Relaxed structures: I-42d ZnCN2(110) on P63/mmc WS2(0001)

2 cells of ZnCN2(110) on 8 of WS2(0001), with [001] along [1-100]; the film is strained by +3.1% and +0.7% in the plane and −2.0% along its normal. The learned potential PET-MAD placed the film on the substrate, for up to three pairs of terminations. DFT then relaxed up to 6 Å on each side of the interface, with the rest of the substrate held and the rest of the film rigid, and the same atoms of each slab alone.

The interface (24 C, 48 N, 64 S, 32 W and 24 Zn atoms), relaxed in r2SCAN+rVV10:
192
Lattice="0 5.4861 0 -12.6696 0 0 0 0 53.76" pbc="T T F"
S -11.085 0.913 6.593
S -7.917 0.913 6.593
S -4.75 0.913 6.593
S -1.583 0.913 6.593
S -9.501 3.656 6.593
S -6.334 3.656 6.593
S -3.166 3.656 6.593
S 0.001 3.656 6.593
W -9.503 1.827 8.155
W -6.335 1.827 8.155
W -3.168 1.827 8.155
W 0 1.827 8.155
W -11.086 4.57 8.155
W -7.919 4.57 8.155
W -4.752 4.57 8.155
W -1.584 4.57 8.155
S -11.086 0.914 9.717
S -7.918 0.914 9.717
S -4.751 0.914 9.717
S -1.584 0.914 9.717
S -9.502 3.657 9.717
S -6.335 3.657 9.717
S -3.167 3.657 9.717
S 0 3.657 9.717
S -9.502 1.829 12.77
S -6.335 1.829 12.77
S -3.167 1.829 12.77
S 0 1.829 12.77
S -11.086 4.572 12.77
S -7.918 4.572 12.77
S -4.751 4.572 12.77
S -1.584 4.572 12.77
W -11.086 0.914 14.331
W -7.918 0.914 14.331
W -4.751 0.914 14.331
W -1.584 0.914 14.331
W -9.502 3.657 14.331
W -6.335 3.657 14.331
W -3.167 3.657 14.331
W 0 3.657 14.331
S -9.502 1.829 15.893
S -6.335 1.829 15.893
S -3.167 1.829 15.893
S 0 1.829 15.893
S -11.086 4.572 15.893
S -7.918 4.572 15.893
S -4.751 4.572 15.893
S -1.584 4.572 15.893
S -11.086 0.914 18.979
S -7.918 0.914 18.979
S -4.751 0.914 18.979
S -1.584 0.914 18.979
S -9.502 3.657 18.979
S -6.335 3.657 18.979
S -3.167 3.657 18.979
S 0 3.657 18.979
W -9.502 1.829 20.541
W -6.335 1.829 20.541
W -3.167 1.829 20.541
W 0 1.829 20.541
W -11.086 4.572 20.541
W -7.918 4.572 20.541
W -4.751 4.572 20.541
W -1.584 4.572 20.541
S -11.086 0.914 22.103
S -7.918 0.914 22.103
S -4.751 0.914 22.103
S -1.584 0.914 22.103
S -9.502 3.657 22.103
S -6.335 3.657 22.103
S -3.167 3.657 22.103
S 0 3.657 22.103
S -9.508 1.832 25.17
S -6.334 1.829 25.169
S -3.163 1.824 25.178
S -0.002 1.828 25.186
S -11.096 4.577 25.175
S -7.92 4.576 25.166
S -4.748 4.567 25.172
S -1.586 4.568 25.185
W -11.084 0.916 26.745
W -7.919 0.92 26.73
W -4.753 0.912 26.734
W -1.585 0.909 26.747
W -3.17 3.65 26.745
W -9.506 3.665 26.729
W -6.34 3.657 26.731
W -0.002 3.657 26.745
S -9.492 1.845 28.288
S -6.337 1.828 28.305
S -3.171 1.816 28.3
S 0.001 1.828 28.313
S -11.087 4.57 28.3
S -7.921 4.58 28.293
S -4.763 4.57 28.286
S -1.589 4.565 28.318
N -10.083 0.427 31.014
N -3.727 3.226 31.039
C -10.479 1.525 31.233
C -4.129 4.318 31.274
N -10.908 2.698 31.395
N -4.575 5.481 31.453
N -1.357 1.273 31.591
Zn -0.142 2.796 31.62
N -7.684 4.021 31.632
Zn -6.476 0.057 31.682
Zn -3.39 1.508 31.769
Zn -9.731 4.208 31.764
C -1.004 0.139 31.909
C -7.34 2.884 31.949
N -7.078 1.762 32.342
N -0.724 4.507 32.303
N -3.619 1.702 33.83
N -9.966 4.424 33.818
C -9.681 0.061 34.193
C -3.332 2.826 34.198
Zn -0.999 4.227 34.319
Zn -7.352 1.477 34.351
N -9.337 1.201 34.508
N -12.518 2.586 34.502
N -2.985 3.969 34.499
N -6.181 5.331 34.514
Zn -4.151 0.066 34.757
Zn -10.492 2.794 34.762
C -0.207 1.475 34.894
C -6.544 4.22 34.904
N -0.507 0.37 35.32
N -6.853 3.118 35.327
N -4.006 0.324 36.763
N -10.341 3.067 36.763
C -4.259 1.449 37.158
C -10.594 4.192 37.158
Zn -0.284 0.087 37.326
Zn -6.619 2.83 37.326
N -4.576 2.578 37.513
N -10.911 5.321 37.513
N -7.744 1.206 37.597
N -1.409 3.949 37.597
Zn -9.786 1.457 37.783
Zn -3.451 4.2 37.783
C -7.424 0.078 37.951
C -1.089 2.821 37.951
N -0.834 1.697 38.347
N -7.169 4.44 38.347
N -10.115 1.746 39.776
N -3.78 4.489 39.776
C -3.38 0.087 40.182
C -9.715 2.831 40.182
Zn -0.954 1.442 40.35
Zn -7.289 4.185 40.35
N -2.955 1.184 40.541
N -9.29 3.927 40.541
N -6.124 2.555 40.596
N -12.458 5.298 40.596
Zn -10.455 0.071 40.785
Zn -4.12 2.814 40.785
C -6.547 1.458 40.953
C -0.212 4.201 40.953
N -6.944 0.373 41.359
N -0.609 3.116 41.359
N -10.267 0.369 42.791
N -3.932 3.112 42.791
C -10.6 1.469 43.193
C -4.266 4.212 43.193
Zn -6.678 0.069 43.338
Zn -0.344 2.812 43.338
N -1.464 1.193 43.614
N -10.979 2.581 43.56
N -7.798 3.936 43.614
N -4.644 5.324 43.56
Zn -3.453 1.458 43.752
Zn -9.788 4.201 43.752
C -1.113 0.065 43.953
C -7.448 2.808 43.953
N -7.154 1.69 44.333
N -0.82 4.433 44.333
N -3.753 1.712 45.749
N -10.087 4.455 45.749
C -9.836 0.09 46.152
C -3.501 2.833 46.152
Zn -7.445 1.449 46.383
Zn -10.739 2.74 46.365
Zn -1.11 4.192 46.383
Zn -4.404 5.483 46.365
N -9.505 1.227 46.471
N -3.171 3.97 46.471
N -12.616 2.648 46.725
N -6.282 5.391 46.725
C -0.365 1.484 46.955
C -6.7 4.228 46.955
N -0.746 0.386 47.198
N -7.081 3.129 47.198

The strained slab of I-42d ZnCN2(110) alone (24 C, 48 N and 24 Zn atoms), relaxed in r2SCAN+rVV10:
96
Lattice="0 5.4861 0 -12.6696 0 0 0 0 30.24" pbc="T T F"
N -10.067 0.406 6.954
N -3.732 3.149 6.954
C -10.447 1.498 7.227
C -4.112 4.241 7.227
N -10.87 2.662 7.474
N -4.535 5.405 7.474
N -1.325 1.256 7.704
N -7.66 3.999 7.704
Zn -6.415 0.014 7.819
Zn -3.377 1.468 7.772
Zn -0.08 2.757 7.819
Zn -9.712 4.211 7.772
C -0.985 0.118 8.019
C -7.32 2.861 8.019
N -7.054 1.738 8.412
N -0.719 4.481 8.412
N -3.649 1.698 9.848
N -9.983 4.442 9.848
C -9.692 0.071 10.236
C -3.357 2.814 10.236
Zn -7.359 1.476 10.409
Zn -1.025 4.22 10.409
N -9.341 1.206 10.57
N -12.515 2.584 10.567
N -3.006 3.949 10.57
N -6.18 5.327 10.567
Zn -4.149 0.067 10.802
Zn -10.484 2.809 10.802
C -0.208 1.475 10.96
C -6.542 4.218 10.96
N -0.518 0.374 11.387
N -6.852 3.117 11.387
N -3.993 0.335 12.815
N -10.328 3.078 12.815
C -4.245 1.461 13.21
C -10.58 4.204 13.21
Zn -0.271 0.098 13.378
Zn -6.605 2.841 13.378
N -7.73 1.218 13.649
N -4.562 2.589 13.565
N -1.395 3.961 13.649
N -10.897 5.332 13.565
Zn -9.772 1.469 13.835
Zn -3.438 4.212 13.835
C -7.411 0.09 14.003
C -1.076 2.833 14.003
N -0.82 1.708 14.399
N -7.155 4.451 14.399
N -10.101 1.758 15.828
N -3.766 4.501 15.828
C -3.367 0.099 16.234
C -9.701 2.842 16.234
Zn -0.94 1.454 16.402
Zn -7.275 4.197 16.402
N -2.942 1.195 16.594
N -6.11 2.566 16.648
N -9.276 3.938 16.594
N -12.445 5.309 16.648
Zn -10.441 0.083 16.837
Zn -4.106 2.826 16.837
C -6.533 1.469 17.005
C -0.199 4.212 17.005
N -6.93 0.385 17.411
N -0.595 3.128 17.411
N -10.253 0.38 18.843
N -3.918 3.123 18.843
C -10.587 1.48 19.245
C -4.252 4.223 19.245
Zn -6.665 0.08 19.39
Zn -0.33 2.823 19.39
N -10.965 2.592 19.612
N -4.63 5.335 19.612
N -1.45 1.205 19.666
N -7.785 3.948 19.666
Zn -3.439 1.47 19.804
Zn -9.774 4.213 19.804
C -1.1 0.076 20.005
C -7.435 2.819 20.005
N -7.141 1.702 20.385
N -0.806 4.445 20.385
N -3.739 1.724 21.801
N -10.074 4.467 21.801
C -9.822 0.101 22.204
C -3.487 2.844 22.204
Zn -4.39 0.008 22.417
Zn -7.431 1.461 22.436
Zn -10.725 2.751 22.417
Zn -1.097 4.204 22.436
N -9.492 1.238 22.523
N -3.157 3.982 22.523
N -12.603 2.66 22.777
N -6.268 5.403 22.777
C -0.351 1.496 23.007
C -6.686 4.239 23.007
N -0.732 0.398 23.25
N -7.067 3.141 23.25
